Relaxed crystal structures

ReSb7As24Te48 (Cm), relaxed in r2SCAN+rVV10:
{"group": "Cm", "cell": {"a": 20.384, "b": 16.373, "c": 17.02, "beta": 119.18}, "sites": [["Re", "2a", 0, 0, 0], ["Sb", "2a", 0.4968, 0, 0.0107], ["Sb", "4b", 0.2989, 0.1247, 0.9016], ["Sb", "4b", 0.3008, 0.3746, 0.9041], ["Sb", "4b", 0.4978, 0.2491, 0.0113], ["As", "2a", 0.0068, 0, 0.2593], ["As", "2a", 0.1131, 0, 0.8315], ["As", "2a", 0.3661, 0, 0.5239], ["As", "2a", 0.5037, 0, 0.2566], ["As", "2a", 0.6139, 0, 0.8312], ["As", "2a", 0.8674, 0, 0.5258], ["As", "4b", 0.0055, 0.2487, 0.2573], ["As", "4b", 0.1136, 0.2517, 0.8264], ["As", "4b", 0.1838, 0.3757, 0.0834], ["As", "4b", 0.1889, 0.127, 0.0924], ["As", "4b", 0.2904, 0.1253, 0.6534], ["As", "4b", 0.2913, 0.3758, 0.6552], ["As", "4b", 0.3665, 0.2507, 0.5245], ["As", "4b", 0.4296, 0.1252, 0.3876], ["As", "4b", 0.4304, 0.3752, 0.3881], ["Te", "2a", 0.1341, 0, 0.154], ["Te", "2a", 0.2231, 0, 0.535], ["Te", "2a", 0.2404, 0, 0.9881], ["Te", "2a", 0.3588, 0, 0.827], ["Te", "2a", 0.3712, 0, 0.2464], ["Te", "2a", 0.4979, 0, 0.5188], ["Te", "2a", 0.654, 0, 0.1724], ["Te", "2a", 0.7233, 0, 0.5361], ["Te", "2a", 0.7406, 0, 0.9899], ["Te", "2a", 0.8696, 0, 0.8422], ["Te", "2a", 0.8734, 0, 0.246], ["Te", "2a", 0.9987, 0, 0.5205], ["Te", "4b", 0.0572, 0.3752, 0.9252], ["Te", "4b", 0.0583, 0.1154, 0.9385], ["Te", "4b", 0.0724, 0.3746, 0.3737], ["Te", "4b", 0.0737, 0.1252, 0.3766], ["Te", "4b", 0.1413, 0.1244, 0.7406], ["Te", "4b", 0.1424, 0.3757, 0.7403], ["Te", "4b", 0.1541, 0.2511, 0.174], ["Te", "4b", 0.2235, 0.252, 0.5371], ["Te", "4b", 0.2381, 0.2489, 0.9873], ["Te", "4b", 0.2982, 0.1249, 0.3922], ["Te", "4b", 0.299, 0.3755, 0.3931], ["Te", "4b", 0.3591, 0.2508, 0.8275], ["Te", "4b", 0.3726, 0.2514, 0.2454], ["Te", "4b", 0.4237, 0.1249, 0.6662], ["Te", "4b", 0.4245, 0.375, 0.6673], ["Te", "4b", 0.4366, 0.126, 0.0851], ["Te", "4b", 0.4463, 0.3889, 0.0742], ["Te", "4b", 0.498, 0.2499, 0.5197]]}

SbAs3Te6 (P21/m), no spin, relaxed in r2SCAN+rVV10:
{"group": "P2_1/m", "cell": {"a": 10.237, "b": 4.1, "c": 15.022, "beta": 97}, "sites": [["Sb", "2e", 0.143, 0.25, 0.4457], ["As", "2e", 0.3688, 0.25, 0.9322], ["As", "2e", 0.5564, 0.25, 0.6263], ["As", "2e", 0.9111, 0.25, 0.196], ["Te", "2e", 0.0488, 0.25, 0.6293], ["Te", "2e", 0.0724, 0.25, 0.9216], ["Te", "2e", 0.2968, 0.25, 0.2855], ["Te", "2e", 0.6355, 0.25, 0.9364], ["Te", "2e", 0.6514, 0.25, 0.4686], ["Te", "2e", 0.6584, 0.25, 0.2093]]}

NiSb7As24Te48 (P1), relaxed in r2SCAN+rVV10:
{"group": "P1", "cell": {"a": 13.016, "b": 13.048, "c": 17.056, "alpha": 67.54, "beta": 112.32, "gamma": 102.4}, "sites": [["Ni", "1a", 0.0403, 0.3365, 0.5481], ["Sb", "1a", 0.2135, 0.9109, 0.4469], ["Sb", "1a", 0.5359, 0.8371, 0.5572], ["Sb", "1a", 0.719, 0.4058, 0.451], ["Sb", "1a", 0.2857, 0.5859, 0.559], ["Sb", "1a", 0.4644, 0.1611, 0.4462], ["Sb", "1a", 0.7893, 0.0864, 0.5553], ["Sb", "1a", 0.9669, 0.6558, 0.4521], ["As", "1a", 0.9058, 0.4697, 0.0693], ["As", "1a", 0.343, 0.7826, 0.9318], ["As", "1a", 0.1512, 0.2217, 0.3749], ["As", "1a", 0.0996, 0.025, 0.6301], ["As", "1a", 0.5423, 0.834, 0.8004], ["As", "1a", 0.7077, 0.4211, 0.2009], ["As", "1a", 0.4042, 0.9705, 0.0685], ["As", "1a", 0.8447, 0.2809, 0.9332], ["As", "1a", 0.654, 0.7204, 0.3764], ["As", "1a", 0.5974, 0.525, 0.6293], ["As", "1a", 0.0477, 0.3284, 0.8057], ["As", "1a", 0.2043, 0.9195, 0.1999], ["As", "1a", 0.1542, 0.7194, 0.0695], ["As", "1a", 0.5932, 0.0323, 0.9324], ["As", "1a", 0.4048, 0.4733, 0.3723], ["As", "1a", 0.3484, 0.2744, 0.6341], ["As", "1a", 0.7959, 0.0832, 0.8017], ["As", "1a", 0.9538, 0.6665, 0.2015], ["As", "1a", 0.6559, 0.2205, 0.0698], ["As", "1a", 0.0945, 0.531, 0.9332], ["As", "1a", 0.9016, 0.9723, 0.3781], ["As", "1a", 0.8484, 0.7741, 0.6294], ["As", "1a", 0.2919, 0.5804, 0.8008], ["As", "1a", 0.455, 0.1701, 0.1998], ["Te", "1a", 0.3989, -0.0239, 0.3724], ["Te", "1a", 0.8802, 0.2764, 0.6203], ["Te", "1a", 0.7621, 0.6134, 0.0808], ["Te", "1a", 0.486, 0.6394, 0.9177], ["Te", "1a", 0.1653, 0.2058, 0.6929], ["Te", "1a", 0.056, 0.0692, 0.2869], ["Te", "1a", 0.0381, 0.3374, 0.0652], ["Te", "1a", 0.2115, 0.9153, 0.9365], ["Te", "1a", 0.2802, 0.0954, 0.5324], ["Te", "1a", 0.9776, 0.1571, 0.4746], ["Te", "1a", 0.4094, 0.9667, 0.7909], ["Te", "1a", 0.839, 0.2858, 0.2114], ["Te", "1a", 0.9146, 0.4596, 0.3924], ["Te", "1a", 0.3506, 0.7736, 0.6314], ["Te", "1a", 0.2613, 0.1132, 0.0814], ["Te", "1a", 0.9876, 0.1358, 0.923], ["Te", "1a", 0.6928, 0.6802, 0.7179], ["Te", "1a", 0.5574, 0.568, 0.2857], ["Te", "1a", 0.5369, 0.8385, 0.0636], ["Te", "1a", 0.7125, 0.4133, 0.9376], ["Te", "1a", 0.7797, 0.592, 0.5357], ["Te", "1a", 0.4702, 0.6517, 0.4718], ["Te", "1a", 0.9127, 0.4621, 0.7912], ["Te", "1a", 0.3376, 0.7865, 0.2111], ["Te", "1a", 0.651, 0.2255, 0.3722], ["Te", "1a", 0.0984, 0.5026, 0.6259], ["Te", "1a", 0.0088, 0.86, 0.0848], ["Te", "1a", 0.7369, 0.89, 0.9179], ["Te", "1a", 0.4434, 0.4301, 0.7201], ["Te", "1a", 0.3077, 0.3187, 0.2853], ["Te", "1a", 0.2872, 0.5889, 0.0645], ["Te", "1a", 0.4602, 0.1635, 0.9369], ["Te", "1a", 0.5252, 0.3451, 0.5335], ["Te", "1a", 0.207, 0.3942, 0.4829], ["Te", "1a", 0.6625, 0.2162, 0.7901], ["Te", "1a", 0.0891, 0.5359, 0.2111], ["Te", "1a", 0.1486, 0.7237, 0.3742], ["Te", "1a", 0.6045, 1.0251, 0.6304], ["Te", "1a", 0.5147, 0.3662, 0.0845], ["Te", "1a", 0.2394, 0.3882, 0.9224], ["Te", "1a", 0.9432, 0.9298, 0.7174], ["Te", "1a", 0.8063, 0.816, 0.2877], ["Te", "1a", 0.7866, 0.0877, 0.0651], ["Te", "1a", 0.9615, 0.6627, 0.9374], ["Te", "1a", 0.0303, 0.8455, 0.5353], ["Te", "1a", 0.7214, 0.9006, 0.4706], ["Te", "1a", 0.1592, 0.7136, 0.7903], ["Te", "1a", 0.5881, 0.0367, 0.2112]]}

MnSb7As24Te48 (Cm), relaxed in r2SCAN+rVV10:
{"group": "Cm", "cell": {"a": 20.32, "b": 16.341, "c": 17.08, "beta": 119.11}, "sites": [["Mn", "2a", 0, 0, 0], ["Sb", "2a", 0.4987, 0, 0.007], ["Sb", "4b", 0.3012, 0.1255, 0.896], ["Sb", "4b", 0.3043, 0.3758, 0.899], ["Sb", "4b", 0.4994, 0.2514, 0.0072], ["As", "2a", 0.0079, 0, 0.2539], ["As", "2a", 0.1144, 0, 0.825], ["As", "2a", 0.3679, 0, 0.5192], ["As", "2a", 0.5054, 0, 0.2518], ["As", "2a", 0.6158, 0, 0.8259], ["As", "2a", 0.868, 0, 0.5202], ["As", "4b", 0.006, 0.2488, 0.2514], ["As", "4b", 0.1145, 0.2512, 0.8248], ["As", "4b", 0.1862, 0.1237, 0.0812], ["As", "4b", 0.1859, 0.3745, 0.0791], ["As", "4b", 0.2914, 0.1251, 0.6483], ["As", "4b", 0.292, 0.376, 0.6499], ["As", "4b", 0.3672, 0.2499, 0.5189], ["As", "4b", 0.4316, 0.1253, 0.3831], ["As", "4b", 0.4316, 0.375, 0.3834], ["Te", "2a", 0.1437, 0, 0.1572], ["Te", "2a", 0.224, 0, 0.5304], ["Te", "2a", 0.2418, 0, 0.9819], ["Te", "2a", 0.3615, 0, 0.8222], ["Te", "2a", 0.3726, 0, 0.2422], ["Te", "2a", 0.4999, 0, 0.5144], ["Te", "2a", 0.6556, 0, 0.1671], ["Te", "2a", 0.724, 0, 0.5314], ["Te", "2a", 0.743, 0, 0.984], ["Te", "2a", 0.8667, 0, 0.8289], ["Te", "2a", 0.8742, 0, 0.2416], ["Te", "2a", 0.9998, 0, 0.5151], ["Te", "4b", 0.059, 0.12, 0.9264], ["Te", "4b", 0.0596, 0.3751, 0.9215], ["Te", "4b", 0.0741, 0.3744, 0.3685], ["Te", "4b", 0.075, 0.1253, 0.3708], ["Te", "4b", 0.1437, 0.1249, 0.7364], ["Te", "4b", 0.144, 0.3752, 0.7364], ["Te", "4b", 0.1558, 0.2497, 0.1681], ["Te", "4b", 0.2241, 0.2511, 0.5321], ["Te", "4b", 0.2409, 0.2494, 0.9824], ["Te", "4b", 0.2995, 0.1248, 0.3877], ["Te", "4b", 0.2995, 0.3752, 0.3879], ["Te", "4b", 0.3625, 0.2507, 0.8227], ["Te", "4b", 0.3732, 0.2506, 0.2415], ["Te", "4b", 0.4251, 0.125, 0.6608], ["Te", "4b", 0.4255, 0.3754, 0.6614], ["Te", "4b", 0.4383, 0.1255, 0.0804], ["Te", "4b", 0.4441, 0.3829, 0.0753], ["Te", "4b", 0.4996, 0.2501, 0.5148]]}

CrSb7As24Te48 (Cm), relaxed in r2SCAN+rVV10:
{"group": "Cm", "cell": {"a": 20.35, "b": 16.356, "c": 17.088, "beta": 119.23}, "sites": [["Cr", "2a", 0, 0, 0], ["Sb", "2a", 0.4964, 0, 0.0088], ["Sb", "4b", 0.2989, 0.1252, 0.8989], ["Sb", "4b", 0.3033, 0.3757, 0.9026], ["Sb", "4b", 0.4977, 0.2503, 0.0092], ["As", "2a", 0.006, 0, 0.2578], ["As", "2a", 0.1121, 0, 0.8267], ["As", "2a", 0.3651, 0, 0.5211], ["As", "2a", 0.502, 0, 0.2534], ["As", "2a", 0.6141, 0, 0.8304], ["As", "2a", 0.8656, 0, 0.5222], ["As", "4b", 0.0041, 0.2491, 0.2549], ["As", "4b", 0.1134, 0.253, 0.8253], ["As", "4b", 0.1844, 0.1249, 0.0838], ["As", "4b", 0.1838, 0.3752, 0.0806], ["As", "4b", 0.2898, 0.1251, 0.6508], ["As", "4b", 0.29, 0.3755, 0.6515], ["As", "4b", 0.3651, 0.2503, 0.5213], ["As", "4b", 0.4282, 0.1251, 0.3847], ["As", "4b", 0.4289, 0.375, 0.3853], ["Te", "2a", 0.1366, 0, 0.1546], ["Te", "2a", 0.2221, 0, 0.5329], ["Te", "2a", 0.2391, 0, 0.984], ["Te", "2a", 0.3585, 0, 0.8245], ["Te", "2a", 0.3694, 0, 0.2435], ["Te", "2a", 0.4969, 0, 0.5157], ["Te", "2a", 0.6536, 0, 0.1691], ["Te", "2a", 0.7219, 0, 0.5332], ["Te", "2a", 0.7414, 0, 0.9878], ["Te", "2a", 0.8676, 0, 0.8356], ["Te", "2a", 0.8721, 0, 0.2437], ["Te", "2a", 0.9973, 0, 0.5171], ["Te", "4b", 0.0556, 0.1179, 0.9306], ["Te", "4b", 0.057, 0.3752, 0.9228], ["Te", "4b", 0.071, 0.3747, 0.3708], ["Te", "4b", 0.0725, 0.1255, 0.3745], ["Te", "4b", 0.1413, 0.125, 0.7382], ["Te", "4b", 0.1421, 0.3759, 0.7388], ["Te", "4b", 0.154, 0.2504, 0.17], ["Te", "4b", 0.2221, 0.2515, 0.5343], ["Te", "4b", 0.2383, 0.2492, 0.9852], ["Te", "4b", 0.2966, 0.1247, 0.3896], ["Te", "4b", 0.2971, 0.3751, 0.3901], ["Te", "4b", 0.3597, 0.2507, 0.8252], ["Te", "4b", 0.3709, 0.251, 0.2429], ["Te", "4b", 0.423, 0.125, 0.663], ["Te", "4b", 0.4233, 0.3751, 0.6632], ["Te", "4b", 0.4362, 0.1258, 0.0828], ["Te", "4b", 0.4458, 0.3869, 0.0753], ["Te", "4b", 0.4968, 0.2497, 0.5165]]}

VSb7As24Te48 (Cm), relaxed in r2SCAN+rVV10:
{"group": "Cm", "cell": {"a": 20.35, "b": 16.357, "c": 17.072, "beta": 119.14}, "sites": [["V", "2a", 0, 0, 0], ["Sb", "2a", 0.4967, 0, 0.0087], ["Sb", "4b", 0.2989, 0.1251, 0.8991], ["Sb", "4b", 0.3031, 0.3759, 0.9017], ["Sb", "4b", 0.4976, 0.2502, 0.0093], ["As", "2a", 0.0056, 0, 0.2565], ["As", "2a", 0.1124, 0, 0.8259], ["As", "2a", 0.3659, 0, 0.5212], ["As", "2a", 0.5033, 0, 0.2539], ["As", "2a", 0.6143, 0, 0.8289], ["As", "2a", 0.866, 0, 0.5225], ["As", "4b", 0.0044, 0.249, 0.2543], ["As", "4b", 0.1134, 0.2529, 0.8254], ["As", "4b", 0.1841, 0.3751, 0.0808], ["As", "4b", 0.1849, 0.1246, 0.0857], ["As", "4b", 0.2896, 0.125, 0.6501], ["As", "4b", 0.29, 0.3753, 0.6517], ["As", "4b", 0.3655, 0.2501, 0.5214], ["As", "4b", 0.4292, 0.1252, 0.3848], ["As", "4b", 0.4292, 0.3749, 0.3851], ["Te", "2a", 0.1391, 0, 0.1577], ["Te", "2a", 0.2224, 0, 0.5322], ["Te", "2a", 0.2385, 0, 0.9839], ["Te", "2a", 0.359, 0, 0.8247], ["Te", "2a", 0.3705, 0, 0.2438], ["Te", "2a", 0.4976, 0, 0.516], ["Te", "2a", 0.6538, 0, 0.1692], ["Te", "2a", 0.7222, 0, 0.5338], ["Te", "2a", 0.741, 0, 0.9871], ["Te", "2a", 0.8657, 0, 0.8328], ["Te", "2a", 0.872, 0, 0.2431], ["Te", "2a", 0.9974, 0, 0.5169], ["Te", "4b", 0.0562, 0.1185, 0.9321], ["Te", "4b", 0.0573, 0.3751, 0.9235], ["Te", "4b", 0.0719, 0.3744, 0.3708], ["Te", "4b", 0.0726, 0.1252, 0.3734], ["Te", "4b", 0.1412, 0.1244, 0.7379], ["Te", "4b", 0.1418, 0.3755, 0.738], ["Te", "4b", 0.1536, 0.2506, 0.1705], ["Te", "4b", 0.2225, 0.251, 0.5336], ["Te", "4b", 0.2385, 0.2494, 0.9846], ["Te", "4b", 0.2976, 0.1249, 0.3898], ["Te", "4b", 0.2976, 0.3751, 0.3902], ["Te", "4b", 0.3597, 0.2502, 0.8252], ["Te", "4b", 0.3714, 0.2507, 0.243], ["Te", "4b", 0.4232, 0.1249, 0.663], ["Te", "4b", 0.4234, 0.3751, 0.6635], ["Te", "4b", 0.4361, 0.1253, 0.0823], ["Te", "4b", 0.4444, 0.3858, 0.0748], ["Te", "4b", 0.4974, 0.2501, 0.5164]]}

MoSb7As24Te48 (Cm), relaxed in r2SCAN+rVV10:
{"group": "Cm", "cell": {"a": 20.398, "b": 16.375, "c": 17.081, "beta": 119.29}, "sites": [["Mo", "2a", 0, 0, 0], ["Sb", "2a", 0.4971, 0, 0.0087], ["Sb", "4b", 0.2994, 0.1251, 0.8994], ["Sb", "4b", 0.3024, 0.375, 0.902], ["Sb", "4b", 0.498, 0.2494, 0.0097], ["As", "2a", 0.0061, 0, 0.258], ["As", "2a", 0.1131, 0, 0.8281], ["As", "2a", 0.3662, 0, 0.5218], ["As", "2a", 0.5034, 0, 0.2549], ["As", "2a", 0.6143, 0, 0.8304], ["As", "2a", 0.8665, 0, 0.5231], ["As", "4b", 0.005, 0.2491, 0.2559], ["As", "4b", 0.114, 0.2528, 0.825], ["As", "4b", 0.1841, 0.3756, 0.0806], ["As", "4b", 0.1865, 0.1263, 0.0848], ["As", "4b", 0.2905, 0.1251, 0.6508], ["As", "4b", 0.2906, 0.3751, 0.6516], ["As", "4b", 0.366, 0.2502, 0.5218], ["As", "4b", 0.4294, 0.1252, 0.3855], ["As", "4b", 0.4296, 0.3751, 0.386], ["Te", "2a", 0.1403, 0, 0.1564], ["Te", "2a", 0.2232, 0, 0.5329], ["Te", "2a", 0.2402, 0, 0.985], ["Te", "2a", 0.3587, 0, 0.8249], ["Te", "2a", 0.3708, 0, 0.2443], ["Te", "2a", 0.4977, 0, 0.5166], ["Te", "2a", 0.6543, 0, 0.1693], ["Te", "2a", 0.7229, 0, 0.5337], ["Te", "2a", 0.7415, 0, 0.9879], ["Te", "2a", 0.8651, 0, 0.8338], ["Te", "2a", 0.8726, 0, 0.2443], ["Te", "2a", 0.9978, 0, 0.5179], ["Te", "4b", 0.0573, 0.3753, 0.9228], ["Te", "4b", 0.0576, 0.1193, 0.931], ["Te", "4b", 0.072, 0.3746, 0.3722], ["Te", "4b", 0.0729, 0.1251, 0.3751], ["Te", "4b", 0.142, 0.125, 0.7388], ["Te", "4b", 0.1425, 0.3758, 0.7388], ["Te", "4b", 0.1548, 0.2506, 0.1704], ["Te", "4b", 0.2232, 0.251, 0.534], ["Te", "4b", 0.2389, 0.2494, 0.9854], ["Te", "4b", 0.298, 0.1248, 0.3903], ["Te", "4b", 0.2981, 0.3751, 0.3907], ["Te", "4b", 0.3599, 0.2507, 0.8256], ["Te", "4b", 0.372, 0.2509, 0.2436], ["Te", "4b", 0.4237, 0.1249, 0.6637], ["Te", "4b", 0.4239, 0.3751, 0.6642], ["Te", "4b", 0.4373, 0.1255, 0.0833], ["Te", "4b", 0.4448, 0.3849, 0.0758], ["Te", "4b", 0.4976, 0.2499, 0.5173]]}

RuSb7As24Te48 (Cm), relaxed in r2SCAN+rVV10:
{"group": "Cm", "cell": {"a": 20.294, "b": 16.32, "c": 17.032, "beta": 118.95}, "sites": [["Ru", "2a", 0, 0, 0], ["Sb", "2a", 0.4951, 0, 0.0108], ["Sb", "4b", 0.2971, 0.1253, 0.8992], ["Sb", "4b", 0.3006, 0.375, 0.9022], ["Sb", "4b", 0.4971, 0.2493, 0.0116], ["As", "2a", 0.0046, 0, 0.2564], ["As", "2a", 0.1098, 0, 0.8297], ["As", "2a", 0.3638, 0, 0.5225], ["As", "2a", 0.5016, 0, 0.2541], ["As", "2a", 0.6123, 0, 0.8296], ["As", "2a", 0.8647, 0, 0.5242], ["As", "4b", 0.0033, 0.2482, 0.2546], ["As", "4b", 0.1117, 0.2523, 0.8251], ["As", "4b", 0.1834, 0.3753, 0.0836], ["As", "4b", 0.1877, 0.1259, 0.0912], ["As", "4b", 0.2881, 0.1253, 0.6526], ["As", "4b", 0.2889, 0.376, 0.6547], ["As", "4b", 0.3642, 0.2507, 0.5232], ["As", "4b", 0.4274, 0.1254, 0.3857], ["As", "4b", 0.4283, 0.3754, 0.3864], ["Te", "2a", 0.1301, 0, 0.15], ["Te", "2a", 0.2205, 0, 0.5345], ["Te", "2a", 0.237, 0, 0.9851], ["Te", "2a", 0.3587, 0, 0.8262], ["Te", "2a", 0.3688, 0, 0.245], ["Te", "2a", 0.4959, 0, 0.5167], ["Te", "2a", 0.6523, 0, 0.1717], ["Te", "2a", 0.7205, 0, 0.5356], ["Te", "2a", 0.74, 0, 0.9876], ["Te", "2a", 0.8698, 0, 0.842], ["Te", "2a", 0.8711, 0, 0.2444], ["Te", "2a", 0.9966, 0, 0.5188], ["Te", "4b", 0.0563, 0.1149, 0.9396], ["Te", "4b", 0.0571, 0.3754, 0.9261], ["Te", "4b", 0.0707, 0.3743, 0.3708], ["Te", "4b", 0.0719, 0.1249, 0.3742], ["Te", "4b", 0.1393, 0.3759, 0.7376], ["Te", "4b", 0.1396, 0.1251, 0.7392], ["Te", "4b", 0.1524, 0.2509, 0.1734], ["Te", "4b", 0.2208, 0.252, 0.5367], ["Te", "4b", 0.2363, 0.2485, 0.9855], ["Te", "4b", 0.2956, 0.1248, 0.3907], ["Te", "4b", 0.2964, 0.3755, 0.3917], ["Te", "4b", 0.3603, 0.2504, 0.8269], ["Te", "4b", 0.3702, 0.2516, 0.2438], ["Te", "4b", 0.4217, 0.1248, 0.6644], ["Te", "4b", 0.4223, 0.375, 0.6656], ["Te", "4b", 0.433, 0.126, 0.0838], ["Te", "4b", 0.4442, 0.3899, 0.0712], ["Te", "4b", 0.4961, 0.25, 0.5179]]}
